Relaxed structures from a DFT study of these cases:
- a 2-atom Al cluster on α-cristobalite SiO2(101) with 4.9 single silanols per nm²
- a single Al adatom on α-cristobalite SiO2(101) with 4.9 single silanols per nm²
- a 3-atom Al cluster on α-cristobalite SiO2(101) with 4.9 single silanols per nm²
- a 4-atom Al cluster on α-cristobalite SiO2(101) with 4.9 single silanols per nm²
- a 5-atom Al cluster on α-cristobalite SiO2(101) with 4.9 single silanols per nm²
- a 6-atom Al cluster on α-cristobalite SiO2(101) with 4.9 single silanols per nm²

They can include metastable forms and reference structures, such as a clean host or a free molecule. Learned potentials proposed many of the starting structures, and made any amorphous part.

A slab (AlH16O64Si32, net moment 1 μB), relaxed in r2SCAN+rVV10 with the first 40 atoms held:
113
Lattice="12.8567 0 0 -2.0524 12.6918 0 0 0 26.8" pbc="T T F"
H 7.08 2.814 2
H 3.353 5.987 2
H -0.375 9.16 2
H 8.755 12.333 2
H 1.73 0.184 2.474
H 10.859 3.357 2.474
H 7.132 6.53 2.474
H 3.405 9.703 2.474
O 5.86 1.102 3.332
O 2.133 4.275 3.332
O 11.262 7.448 3.332
O 7.535 10.621 3.332
Si 6.589 2.542 3.355
Si 2.862 5.715 3.355
Si -0.866 8.888 3.355
Si 8.264 12.061 3.355
Si 2.254 0.294 3.843
O 9.267 0.518 3.774
Si 11.383 3.467 3.843
O 5.539 3.691 3.774
Si 7.656 6.64 3.843
O 1.812 6.864 3.774
Si 3.929 9.813 3.843
O 10.941 10.037 3.774
O 0 2.816 3.898
O 9.129 5.989 3.898
O 5.402 9.162 3.898
O 1.675 12.335 3.898
Si 5.232 0.017 4.345
O 2.383 1.84 4.29
Si 1.505 3.19 4.345
O 11.512 5.013 4.29
Si 10.634 6.363 4.345
O 7.785 8.186 4.29
Si 6.907 9.536 4.345
O 4.058 11.359 4.29
O 7.806 2.578 4.414
O 4.078 5.75 4.414
O 0.351 8.923 4.414
O 9.48 12.096 4.414
Si 9.101 1.719 4.847
O 10.409 2.668 4.868
Si 5.379 4.892 4.852
O 6.681 5.848 4.866
Si 1.651 8.065 4.856
O 2.953 9.022 4.864
Si 10.78 11.238 4.855
O -0.775 12.196 4.865
O 5.253 0.669 5.822
O 1.515 3.821 5.827
O 10.663 6.991 5.833
O 6.937 10.179 5.823
O 8.851 1.142 6.333
O 5.202 4.307 6.35
O 1.473 7.499 6.359
O 10.596 10.672 6.357
O 5.522 8.482 7.234
O 1.79 11.66 7.224
Si 4.618 0.387 7.273
O 0.093 2.179 7.318
Si 0.878 3.594 7.287
O 9.272 5.294 7.267
Si 10.027 6.728 7.292
Si 6.287 9.908 7.27
O -0.123 4.804 7.639
O 8.994 7.922 7.642
O 5.255 11.098 7.625
O 3.582 1.57 7.661
Si 9.401 1.298 7.845
O 10.871 0.645 7.947
Si 5.725 4.506 7.872
Si 1.975 7.696 7.89
Si 11.092 10.861 7.889
O 7.192 3.878 8.092
O 3.449 7.074 8.104
O -0.286 10.255 8.099
O 9.569 2.852 8.265
O 5.833 6.067 8.259
O 2.098 9.259 8.282
O -1.654 12.422 8.298
O 5.786 0.415 8.388
Si 12.372 1.075 8.361
O 2.09 3.627 8.362
Si 8.738 4.237 8.381
O 11.183 6.756 8.422
Si 4.994 7.443 8.369
O 7.456 9.932 8.387
Si 1.256 10.633 8.369
Si 3.391 2.763 8.728
O 8.383 0.519 8.832
O 4.684 3.714 8.832
Si -0.337 5.922 8.804
Si 8.774 9.074 8.762
O 10.057 10.055 8.834
Si 5.043 12.233 8.762
O 0.935 6.921 8.851
O 5.205 8.118 9.835
O 1.452 11.353 9.818
O 12.478 1.643 9.883
O 8.923 4.879 9.863
H 12.11 2.515 10.07
O 3.06 2.095 10.213
H 9.815 4.868 10.233
O -0.655 5.217 10.227
H 6.095 8.047 10.206
O 8.405 8.414 10.203
H 2.32 11.25 10.229
O 4.684 11.549 10.192
H 3.326 1.174 10.351
H 5.125 10.726 10.425
H 8.945 7.688 10.526
H 0.08 4.739 10.697
Al 1.623 2.7 11.749

A slab (AlH16O64Si32, net moment 1 μB), relaxed in r2SCAN+rVV10 with the first 40 atoms held:
113
Lattice="12.8567 0 0 -2.0524 12.6918 0 0 0 26.8" pbc="T T F"
H 7.08 2.814 2
H 3.353 5.987 2
H -0.375 9.16 2
H 8.755 12.333 2
H 1.73 0.184 2.474
H 10.859 3.357 2.474
H 7.132 6.53 2.474
H 3.405 9.703 2.474
O 5.86 1.102 3.332
O 2.133 4.275 3.332
O 11.262 7.448 3.332
O 7.535 10.621 3.332
Si 6.589 2.542 3.355
Si 2.862 5.715 3.355
Si -0.866 8.888 3.355
Si 8.264 12.061 3.355
Si 2.254 0.294 3.843
O 9.267 0.518 3.774
Si 11.383 3.467 3.843
O 5.539 3.691 3.774
Si 7.656 6.64 3.843
O 1.812 6.864 3.774
Si 3.929 9.813 3.843
O 10.941 10.037 3.774
O 0 2.816 3.898
O 9.129 5.989 3.898
O 5.402 9.162 3.898
O 1.675 12.335 3.898
Si 5.232 0.017 4.345
O 2.383 1.84 4.29
Si 1.505 3.19 4.345
O 11.512 5.013 4.29
Si 10.634 6.363 4.345
O 7.785 8.186 4.29
Si 6.907 9.536 4.345
O 4.058 11.359 4.29
O 7.806 2.578 4.414
O 4.078 5.75 4.414
O 0.351 8.923 4.414
O 9.48 12.096 4.414
Si 9.1 1.717 4.849
Si 5.381 4.895 4.842
O 10.407 2.669 4.866
O 6.68 5.852 4.865
Si 1.65 8.064 4.857
O 2.952 9.021 4.864
Si 10.779 11.238 4.855
O -0.773 12.191 4.864
O 5.242 0.65 5.831
O 1.555 3.8 5.843
O 10.657 7.005 5.825
O 6.93 10.185 5.821
O 8.849 1.137 6.333
O 5.212 4.305 6.335
O 1.466 7.492 6.358
O 10.582 10.668 6.354
O 0.057 2.144 7.223
O 5.453 8.542 7.229
Si 4.601 0.406 7.286
Si 0.868 3.539 7.279
O 9.242 5.328 7.255
Si 10.012 6.752 7.28
Si 6.258 9.946 7.263
O 1.769 11.681 7.288
O 3.584 1.617 7.635
O -0.121 4.77 7.607
O 8.989 7.95 7.633
O 5.252 11.159 7.608
Si 9.391 1.321 7.847
Si 5.724 4.557 7.847
Si 1.949 7.684 7.896
Si 11.061 10.876 7.889
O 10.85 0.658 7.973
O 7.174 3.915 8.119
O 3.427 7.078 8.125
O -0.323 10.254 8.109
O 9.551 2.884 8.222
O 5.839 6.124 8.195
O 2.052 9.249 8.286
O -1.677 12.436 8.283
O 5.769 0.456 8.402
Si 12.358 1.105 8.351
O 2.009 3.513 8.445
Si 8.73 4.265 8.373
O 11.187 6.767 8.393
Si 4.971 7.477 8.358
O 7.42 9.941 8.388
Si 1.215 10.624 8.393
Si 3.41 2.781 8.735
O 8.362 0.568 8.844
O 4.645 3.812 8.8
Si -0.361 5.886 8.758
O 0.913 6.882 8.846
Si 8.745 9.092 8.758
O 10.018 10.082 8.839
Si 5.031 12.275 8.763
O 12.451 1.836 9.791
O 5.199 8.118 9.835
O 8.943 4.901 9.854
O 1.369 11.287 9.877
H 9.844 4.863 10.203
O -0.71 5.15 10.166
H 6.104 8.08 10.175
O 8.373 8.414 10.191
O 4.667 11.577 10.184
O 3.373 2.11 10.258
H -0.391 4.245 10.284
H 2.255 11.313 10.263
H 0.22 1.402 10.444
H 5.134 10.777 10.443
H 8.893 7.664 10.493
H 4.206 2.217 10.735
Al 2.322 0.608 11.517

A slab (AlH16O64Si32, net moment 1 μB), relaxed in r2SCAN+rVV10 with the first 40 atoms held:
113
Lattice="12.8567 0 0 -2.0524 12.6918 0 0 0 26.8" pbc="T T F"
H 7.08 2.814 2
H 3.353 5.987 2
H -0.375 9.16 2
H 8.755 12.333 2
H 1.73 0.184 2.474
H 10.859 3.357 2.474
H 7.132 6.53 2.474
H 3.405 9.703 2.474
O 5.86 1.102 3.332
O 2.133 4.275 3.332
O 11.262 7.448 3.332
O 7.535 10.621 3.332
Si 6.589 2.542 3.355
Si 2.862 5.715 3.355
Si -0.866 8.888 3.355
Si 8.264 12.061 3.355
Si 2.254 0.294 3.843
O 9.267 0.518 3.774
Si 11.383 3.467 3.843
O 5.539 3.691 3.774
Si 7.656 6.64 3.843
O 1.812 6.864 3.774
Si 3.929 9.813 3.843
O 10.941 10.037 3.774
O 0 2.816 3.898
O 9.129 5.989 3.898
O 5.402 9.162 3.898
O 1.675 12.335 3.898
Si 5.232 0.017 4.345
O 2.383 1.84 4.29
Si 1.505 3.19 4.345
O 11.512 5.013 4.29
Si 10.634 6.363 4.345
O 7.785 8.186 4.29
Si 6.907 9.536 4.345
O 4.058 11.359 4.29
O 7.806 2.578 4.414
O 4.078 5.75 4.414
O 0.351 8.923 4.414
O 9.48 12.096 4.414
Si 9.102 1.718 4.849
O 10.41 2.668 4.867
Si 5.381 4.893 4.855
O 6.681 5.849 4.864
Si 1.652 8.066 4.855
O 2.953 9.023 4.862
Si 10.779 11.236 4.851
O -0.777 12.197 4.865
O 5.249 0.673 5.821
O 1.484 3.812 5.832
O 10.665 7.008 5.822
O 6.944 10.186 5.818
O 8.87 1.133 6.335
O 10.591 10.645 6.342
O 5.214 4.323 6.361
O 1.478 7.504 6.359
O 5.513 8.499 7.221
O 1.752 11.699 7.225
Si 4.606 0.41 7.272
Si 0.874 3.638 7.313
O 9.287 5.311 7.257
Si 10.024 6.753 7.276
Si 6.283 9.923 7.26
O 0.093 2.223 7.415
O 8.973 7.937 7.609
O 5.252 11.117 7.601
O 3.59 1.61 7.658
O -0.114 4.857 7.659
Si 9.396 1.308 7.854
Si 5.734 4.535 7.885
Si 1.974 7.726 7.888
Si 11.084 10.841 7.871
O 10.866 0.654 7.999
O 7.205 3.927 8.118
O 3.444 7.102 8.119
O -0.294 10.243 8.098
O 9.557 2.864 8.248
O -1.661 12.409 8.249
O 2.118 3.692 8.347
O 5.824 6.097 8.271
O 2.11 9.296 8.252
O 5.776 0.421 8.387
Si 12.378 1.067 8.384
Si 8.76 4.263 8.384
O 11.18 6.822 8.4
Si 4.989 7.474 8.37
O 7.446 9.947 8.384
Si 1.242 10.651 8.361
Si 3.398 2.803 8.726
Si 8.758 9.072 8.747
O 8.368 0.53 8.833
O 4.702 3.733 8.847
Si -0.351 5.985 8.813
O 10.041 10.057 8.827
Si 5.034 12.236 8.752
O 0.924 6.981 8.858
O 5.21 8.176 9.824
O 1.427 11.359 9.818
O 12.508 1.649 9.906
O 8.99 4.91 9.856
O 3.018 2.135 10.2
H 9.893 4.878 10.203
O -0.703 5.329 10.244
H 6.104 8.109 10.187
O 8.394 8.385 10.176
H 2.304 11.28 10.217
O 4.686 11.519 10.169
H 3.249 1.207 10.344
H 5.032 10.632 10.317
H 8.866 7.586 10.429
H 12.359 1.031 10.631
H 0.002 4.792 10.694
Al 1.426 2.77 11.584

A slab (AlH16O64Si32, net moment 1 μB), relaxed in r2SCAN+rVV10 with the first 40 atoms held:
113
Lattice="12.8567 0 0 -2.0524 12.6918 0 0 0 26.8" pbc="T T F"
H 7.08 2.814 2
H 3.353 5.987 2
H -0.375 9.16 2
H 8.755 12.333 2
H 1.73 0.184 2.474
H 10.859 3.357 2.474
H 7.132 6.53 2.474
H 3.405 9.703 2.474
O 5.86 1.102 3.332
O 2.133 4.275 3.332
O 11.262 7.448 3.332
O 7.535 10.621 3.332
Si 6.589 2.542 3.355
Si 2.862 5.715 3.355
Si -0.866 8.888 3.355
Si 8.264 12.061 3.355
Si 2.254 0.294 3.843
O 9.267 0.518 3.774
Si 11.383 3.467 3.843
O 5.539 3.691 3.774
Si 7.656 6.64 3.843
O 1.812 6.864 3.774
Si 3.929 9.813 3.843
O 10.941 10.037 3.774
O 0 2.816 3.898
O 9.129 5.989 3.898
O 5.402 9.162 3.898
O 1.675 12.335 3.898
Si 5.232 0.017 4.345
O 2.383 1.84 4.29
Si 1.505 3.19 4.345
O 11.512 5.013 4.29
Si 10.634 6.363 4.345
O 7.785 8.186 4.29
Si 6.907 9.536 4.345
O 4.058 11.359 4.29
O 7.806 2.578 4.414
O 4.078 5.75 4.414
O 0.351 8.923 4.414
O 9.48 12.096 4.414
Si 1.647 8.064 4.848
Si 9.106 1.72 4.855
O 10.408 2.676 4.863
Si 5.377 4.891 4.851
O 6.678 5.851 4.866
O 2.955 9.014 4.868
Si 10.782 11.238 4.854
O -0.774 12.195 4.865
O 5.264 0.658 5.825
O 1.541 3.838 5.82
O 10.655 7.02 5.821
O 6.892 10.16 5.832
O 5.187 4.301 6.343
O 1.415 7.474 6.333
O 8.932 1.157 6.359
O 10.611 10.662 6.357
O 0.118 2.149 7.228
O 9.22 5.343 7.221
Si 4.627 0.402 7.282
Si 0.886 3.573 7.266
Si 10.015 6.75 7.272
Si 6.279 9.974 7.311
O 1.831 11.654 7.262
O 5.499 8.557 7.394
O 3.58 1.589 7.62
O -0.145 4.765 7.612
O 8.992 7.944 7.66
O 5.291 11.191 7.664
Si 1.949 7.649 7.849
Si 9.435 1.374 7.887
Si 5.689 4.497 7.87
Si -1.719 10.871 7.878
O 3.417 6.989 7.989
O 10.904 0.746 8.108
O 7.168 3.893 8.085
O -0.249 10.254 8.102
O 2.113 9.206 8.24
O 9.571 2.943 8.259
O 5.803 6.063 8.253
O -1.621 12.432 8.264
O 5.783 0.462 8.408
Si 12.449 1.116 8.369
O 2.051 3.598 8.388
Si 8.703 4.299 8.356
O 11.184 6.764 8.388
Si 4.926 7.412 8.376
O 7.518 10.019 8.353
Si 1.304 10.598 8.379
Si 8.804 9.137 8.728
Si 3.366 2.729 8.753
O 4.651 3.712 8.831
Si -0.361 5.892 8.757
O 0.922 6.876 8.834
O 10.106 10.073 8.845
Si 5.061 12.321 8.817
O 8.387 0.627 8.858
O -0.193 1.804 9.83
O 8.88 5.014 9.812
O 5.048 8.016 9.887
O 1.517 11.234 9.858
H 0.696 1.725 10.203
O 3.006 2.054 10.189
H 9.745 4.916 10.23
O -0.71 5.19 10.181
O 8.445 8.466 10.207
H 2.413 11.191 10.22
H 8.648 7.527 10.327
O 4.723 11.669 10.254
H -0.323 4.327 10.364
H 3.515 1.289 10.473
H 4.871 7.423 10.625
H 5.436 11.149 10.704
Al 6.901 9.119 11.62

A slab (AlH16O64Si32, net moment 1 μB), relaxed in PBEsol with the first 40 atoms held:
113
Lattice="12.8567 0 0 -2.0524 12.6918 0 0 0 26.8" pbc="T T F"
H 7.08 2.814 2
H 3.353 5.987 2
H -0.375 9.16 2
H 8.755 12.333 2
H 1.73 0.184 2.474
H 10.859 3.357 2.474
H 7.132 6.53 2.474
H 3.405 9.703 2.474
O 5.86 1.102 3.332
O 2.133 4.275 3.332
O 11.262 7.448 3.332
O 7.535 10.621 3.332
Si 6.589 2.542 3.355
Si 2.862 5.715 3.355
Si -0.866 8.888 3.355
Si 8.264 12.061 3.355
Si 2.254 0.294 3.843
O 9.267 0.518 3.774
Si 11.383 3.467 3.843
O 5.539 3.691 3.774
Si 7.656 6.64 3.843
O 1.812 6.864 3.774
Si 3.929 9.813 3.843
O 10.941 10.037 3.774
O 0 2.816 3.898
O 9.129 5.989 3.898
O 5.402 9.162 3.898
O 1.675 12.335 3.898
Si 5.232 0.017 4.345
O 2.383 1.84 4.29
Si 1.505 3.19 4.345
O 11.512 5.013 4.29
Si 10.634 6.363 4.345
O 7.785 8.186 4.29
Si 6.907 9.536 4.345
O 4.058 11.359 4.29
O 7.806 2.578 4.414
O 4.078 5.75 4.414
O 0.351 8.923 4.414
O 9.48 12.096 4.414
Si 9.105 1.717 4.865
O 10.417 2.669 4.883
Si 5.385 4.892 4.87
O 6.688 5.852 4.88
Si 1.654 8.064 4.87
O 2.959 9.024 4.878
Si 10.782 11.234 4.865
O -0.773 12.199 4.882
O 5.242 0.67 5.832
O 1.469 3.797 5.848
O 10.668 7.02 5.822
O 6.952 10.19 5.823
O 8.877 1.153 6.37
O 5.231 4.344 6.396
O 1.485 7.507 6.387
O 10.597 10.644 6.367
O 5.495 8.504 7.223
Si 4.59 0.421 7.291
Si 0.876 3.654 7.346
O 9.308 5.3 7.267
Si 10.022 6.76 7.279
Si 6.275 9.929 7.264
O 1.714 11.715 7.254
O 0.09 2.238 7.505
O 8.941 7.931 7.598
O 5.239 11.132 7.583
O 3.584 1.639 7.672
O -0.123 4.878 7.677
Si 9.377 1.323 7.908
Si 5.736 4.566 7.934
Si 1.965 7.742 7.93
Si 11.068 10.829 7.914
O 10.852 0.666 8.079
O 7.213 3.969 8.202
O 3.437 7.121 8.197
O -0.307 10.239 8.179
O 9.546 2.874 8.334
O 5.823 6.129 8.339
O 2.109 9.317 8.289
O -1.677 12.401 8.305
O 5.761 0.432 8.415
O 2.133 3.743 8.37
Si 8.779 4.3 8.447
O 11.181 6.876 8.403
Si 4.987 7.514 8.42
O 7.434 9.965 8.402
Si 1.234 10.673 8.419
Si 12.371 1.067 8.457
Si 3.397 2.82 8.766
Si -0.372 6.005 8.841
Si 8.729 9.051 8.76
Si 5.013 12.221 8.77
O 8.346 0.526 8.882
O 4.711 3.747 8.899
O 0.916 6.993 8.911
O 10.021 10.032 8.869
O 9.062 4.999 9.895
O 5.249 8.266 9.854
O 1.459 11.38 9.878
O 12.534 1.599 10.016
O 2.977 2.164 10.235
H 10.004 5 10.187
H 6.18 8.216 10.166
O 8.325 8.326 10.172
H 4.93 10.52 10.236
H 2.378 11.331 10.215
O 4.645 11.453 10.166
O -0.795 5.349 10.265
H 8.709 7.445 10.342
H 3.217 1.231 10.404
H 12.455 0.915 10.712
H -0.11 4.744 10.711
Al 1.161 2.768 11.506

A slab (AlH16O64Si32, net moment 1 μB), relaxed in rev-vdW-DF2 with the first 40 atoms held:
113
Lattice="12.8567 0 0 -2.0524 12.6918 0 0 0 26.8" pbc="T T F"
H 7.08 2.814 2
H 3.353 5.987 2
H -0.375 9.16 2
H 8.755 12.333 2
H 1.73 0.184 2.474
H 10.859 3.357 2.474
H 7.132 6.53 2.474
H 3.405 9.703 2.474
O 5.86 1.102 3.332
O 2.133 4.275 3.332
O 11.262 7.448 3.332
O 7.535 10.621 3.332
Si 6.589 2.542 3.355
Si 2.862 5.715 3.355
Si -0.866 8.888 3.355
Si 8.264 12.061 3.355
Si 2.254 0.294 3.843
O 9.267 0.518 3.774
Si 11.383 3.467 3.843
O 5.539 3.691 3.774
Si 7.656 6.64 3.843
O 1.812 6.864 3.774
Si 3.929 9.813 3.843
O 10.941 10.037 3.774
O 0 2.816 3.898
O 9.129 5.989 3.898
O 5.402 9.162 3.898
O 1.675 12.335 3.898
Si 5.232 0.017 4.345
O 2.383 1.84 4.29
Si 1.505 3.19 4.345
O 11.512 5.013 4.29
Si 10.634 6.363 4.345
O 7.785 8.186 4.29
Si 6.907 9.536 4.345
O 4.058 11.359 4.29
O 7.806 2.578 4.414
O 4.078 5.75 4.414
O 0.351 8.923 4.414
O 9.48 12.096 4.414
Si 9.102 1.714 4.868
O 10.418 2.668 4.894
Si 5.382 4.889 4.874
O 6.689 5.851 4.89
Si 1.653 8.062 4.875
O 2.961 9.024 4.888
Si 10.78 11.232 4.87
O -0.77 12.198 4.892
O 5.252 0.678 5.832
O 1.486 3.812 5.848
O 10.667 7.016 5.831
O 6.947 10.193 5.828
O 8.854 1.123 6.361
O 5.209 4.312 6.389
O 1.47 7.492 6.387
O 10.582 10.63 6.369
O 5.516 8.484 7.24
O 1.754 11.685 7.248
Si 4.601 0.413 7.29
Si 0.873 3.634 7.339
O 9.299 5.29 7.277
Si 10.021 6.751 7.292
Si 6.279 9.923 7.277
O 0.094 2.205 7.443
O 8.945 7.928 7.624
O 5.228 11.114 7.614
O 3.566 1.612 7.668
O -0.134 4.852 7.686
Si 9.402 1.285 7.887
Si 5.745 4.517 7.921
Si 1.985 7.707 7.923
Si 11.092 10.815 7.907
O 10.873 0.602 8.008
O 7.218 3.883 8.149
O 3.456 7.056 8.147
O -0.283 10.194 8.126
O 9.595 2.844 8.297
O 5.866 6.085 8.319
O 2.149 9.284 8.296
O -1.629 12.389 8.299
O 5.771 0.442 8.421
Si 12.381 1.042 8.42
O 2.111 3.703 8.397
Si 8.778 4.245 8.425
O 11.178 6.847 8.428
Si 5.003 7.459 8.408
O 7.442 9.966 8.417
Si 1.254 10.635 8.401
Si 3.392 2.79 8.773
Si 8.744 9.059 8.782
Si 5.02 12.227 8.789
O 8.374 0.511 8.888
O 4.709 3.723 8.9
Si -0.361 5.984 8.854
O 0.933 6.97 8.914
O 10.047 10.033 8.881
O 9.002 4.909 9.904
O 5.214 8.178 9.87
O 1.428 11.35 9.869
O 12.479 1.623 9.959
O 3.02 2.11 10.249
H 9.921 4.885 10.247
H 6.121 8.115 10.231
O 8.355 8.357 10.213
O 4.648 11.492 10.206
O -0.744 5.327 10.293
H 4.978 10.584 10.335
H 2.319 11.28 10.263
H 3.236 1.165 10.378
H 8.802 7.523 10.443
H 12.361 0.974 10.678
H -0.039 4.787 10.762
Al 1.331 2.747 11.672

A slab (Al2H16O64Si32, net moment 2 μB), relaxed in r2SCAN+rVV10 with the first 40 atoms held:
114
Lattice="12.8567 0 0 -2.0524 12.6918 0 0 0 26.8" pbc="T T F"
H 7.08 2.814 2
H 3.353 5.987 2
H -0.375 9.16 2
H 8.755 12.333 2
H 1.73 0.184 2.474
H 10.859 3.357 2.474
H 7.132 6.53 2.474
H 3.405 9.703 2.474
O 5.86 1.102 3.332
O 2.133 4.275 3.332
O 11.262 7.448 3.332
O 7.535 10.621 3.332
Si 6.589 2.542 3.355
Si 2.862 5.715 3.355
Si -0.866 8.888 3.355
Si 8.264 12.061 3.355
Si 2.254 0.294 3.843
O 9.267 0.518 3.774
Si 11.383 3.467 3.843
O 5.539 3.691 3.774
Si 7.656 6.64 3.843
O 1.812 6.864 3.774
Si 3.929 9.813 3.843
O 10.941 10.037 3.774
O 0 2.816 3.898
O 9.129 5.989 3.898
O 5.402 9.162 3.898
O 1.675 12.335 3.898
Si 5.232 0.017 4.345
O 2.383 1.84 4.29
Si 1.505 3.19 4.345
O 11.512 5.013 4.29
Si 10.634 6.363 4.345
O 7.785 8.186 4.29
Si 6.907 9.536 4.345
O 4.058 11.359 4.29
O 7.806 2.578 4.414
O 4.078 5.75 4.414
O 0.351 8.923 4.414
O 9.48 12.096 4.414
Si 10.776 11.236 4.85
Si 9.107 1.72 4.853
O 10.409 2.675 4.866
Si 5.379 4.894 4.856
O 6.681 5.849 4.863
Si 1.649 8.065 4.852
O 2.953 9.021 4.866
O -0.774 12.188 4.867
O 5.231 0.636 5.838
O 1.53 3.825 5.828
O 10.664 7.005 5.823
O 6.945 10.188 5.819
O 1.452 7.492 6.35
O 10.539 10.644 6.332
O 8.928 1.146 6.355
O 5.2 4.346 6.366
O 9.243 5.306 7.229
O 5.502 8.486 7.192
Si 4.591 0.409 7.303
O 0.129 2.125 7.253
Si 0.883 3.559 7.28
Si 10.008 6.733 7.267
Si 6.289 9.899 7.255
O 1.739 11.693 7.312
O -0.154 4.751 7.625
O 8.971 7.921 7.615
O 5.249 11.085 7.616
O 3.614 1.634 7.67
Si 9.441 1.342 7.882
Si 5.691 4.548 7.899
Si 1.942 7.681 7.881
Si 11.062 10.814 7.853
O -0.33 10.154 8.004
O 10.909 0.726 8.108
O 7.162 3.924 8.121
O 3.425 7.081 8.086
O -1.637 12.371 8.245
O 9.531 2.899 8.288
O 5.813 6.111 8.303
Si 4.961 7.479 8.35
O 2.053 9.241 8.294
O 5.8 0.405 8.386
Si 12.463 1.071 8.378
O 2.042 3.599 8.403
Si 8.71 4.286 8.378
O 11.173 6.76 8.389
O 7.439 9.919 8.387
Si 1.18 10.601 8.369
Si 5.072 12.253 8.712
O 8.398 0.53 8.825
Si 3.375 2.773 8.808
Si -0.37 5.891 8.757
O 0.913 6.875 8.832
Si 8.753 9.048 8.76
O 10.03 10.039 8.832
O 4.645 3.775 8.851
O 8.926 4.99 9.831
O 5.134 8.254 9.782
O 1.331 11.315 9.816
O -0.178 1.718 9.852
H 4.858 10.503 10.135
H 0.709 1.647 10.229
H 9.801 4.885 10.228
O -0.728 5.216 10.192
H 5.99 8.144 10.219
O 8.4 8.347 10.182
O 4.84 11.476 10.173
O 3.029 2.13 10.251
H 8.768 7.474 10.36
H -0.229 4.443 10.472
H 1.215 10.824 10.632
H 3.752 1.71 10.754
Al 6.505 2.226 11.775
Al 4.037 12.323 11.887

A slab (Al2H16O64Si32, net moment 2 μB), relaxed in r2SCAN+rVV10 with the first 40 atoms held:
114
Lattice="12.8567 0 0 -2.0524 12.6918 0 0 0 26.8" pbc="T T F"
H 7.08 2.814 2
H 3.353 5.987 2
H -0.375 9.16 2
H 8.755 12.333 2
H 1.73 0.184 2.474
H 10.859 3.357 2.474
H 7.132 6.53 2.474
H 3.405 9.703 2.474
O 5.86 1.102 3.332
O 2.133 4.275 3.332
O 11.262 7.448 3.332
O 7.535 10.621 3.332
Si 6.589 2.542 3.355
Si 2.862 5.715 3.355
Si -0.866 8.888 3.355
Si 8.264 12.061 3.355
Si 2.254 0.294 3.843
O 9.267 0.518 3.774
Si 11.383 3.467 3.843
O 5.539 3.691 3.774
Si 7.656 6.64 3.843
O 1.812 6.864 3.774
Si 3.929 9.813 3.843
O 10.941 10.037 3.774
O 0 2.816 3.898
O 9.129 5.989 3.898
O 5.402 9.162 3.898
O 1.675 12.335 3.898
Si 5.232 0.017 4.345
O 2.383 1.84 4.29
Si 1.505 3.19 4.345
O 11.512 5.013 4.29
Si 10.634 6.363 4.345
O 7.785 8.186 4.29
Si 6.907 9.536 4.345
O 4.058 11.359 4.29
O 7.806 2.578 4.414
O 4.078 5.75 4.414
O 0.351 8.923 4.414
O 9.48 12.096 4.414
Si 5.379 4.892 4.849
Si 10.782 11.24 4.847
Si 9.101 1.717 4.854
O 10.407 2.67 4.865
O 6.68 5.849 4.864
Si 1.651 8.063 4.852
O 2.95 9.024 4.866
O -0.772 12.195 4.866
O 5.239 0.669 5.819
O 1.543 3.819 5.83
O 10.627 7.001 5.831
O 6.937 10.188 5.819
O 8.877 1.127 6.34
O 5.189 4.309 6.34
O 10.625 10.653 6.346
O 1.468 7.485 6.351
O 5.48 8.54 7.239
Si 4.607 0.474 7.282
O 0.048 2.236 7.293
Si 0.889 3.617 7.289
O 9.265 5.347 7.341
Si 10.016 6.779 7.311
Si 6.278 9.947 7.267
O 1.778 11.738 7.318
O 3.588 1.672 7.618
O -0.095 4.856 7.6
O 5.259 11.155 7.605
O 8.993 7.981 7.67
Si 9.413 1.321 7.859
Si 5.718 4.539 7.854
Si 1.98 7.687 7.875
Si -1.757 10.913 7.869
O 10.882 0.673 8.008
O 7.17 3.879 8.061
O 3.453 7.076 8.095
O 9.553 2.883 8.229
O 5.865 6.111 8.196
O 2.105 9.269 8.219
O -0.29 10.284 8.157
O -1.622 12.48 8.21
O 5.798 0.497 8.368
Si 12.393 1.131 8.36
O 2.053 3.622 8.415
Si 8.705 4.251 8.404
O 11.219 6.841 8.39
Si 4.998 7.461 8.353
O 7.44 9.955 8.389
Si 1.26 10.622 8.355
Si 5.034 12.29 8.739
Si 3.401 2.798 8.772
O 4.651 3.824 8.834
Si -0.339 5.955 8.766
Si 8.78 9.135 8.786
O 10.04 10.16 8.829
O 8.39 0.543 8.85
O 0.942 6.947 8.862
O 12.557 1.799 9.829
O 5.198 8.102 9.835
O 8.794 4.814 9.915
O 1.532 11.224 9.9
H 2.48 11.378 10.098
O 4.576 11.585 10.141
O 3.26 1.995 10.17
O -0.679 5.225 10.174
O 8.552 8.463 10.241
H -0.333 4.338 10.322
H 9.658 5.043 10.273
H 6.056 7.959 10.253
H 5.052 10.804 10.44
H -0.122 1.183 10.562
H 3.435 2.433 11.005
H 8.99 8.883 10.998
Al 10.71 11.04 11.619
Al 0.398 11.7 11.551
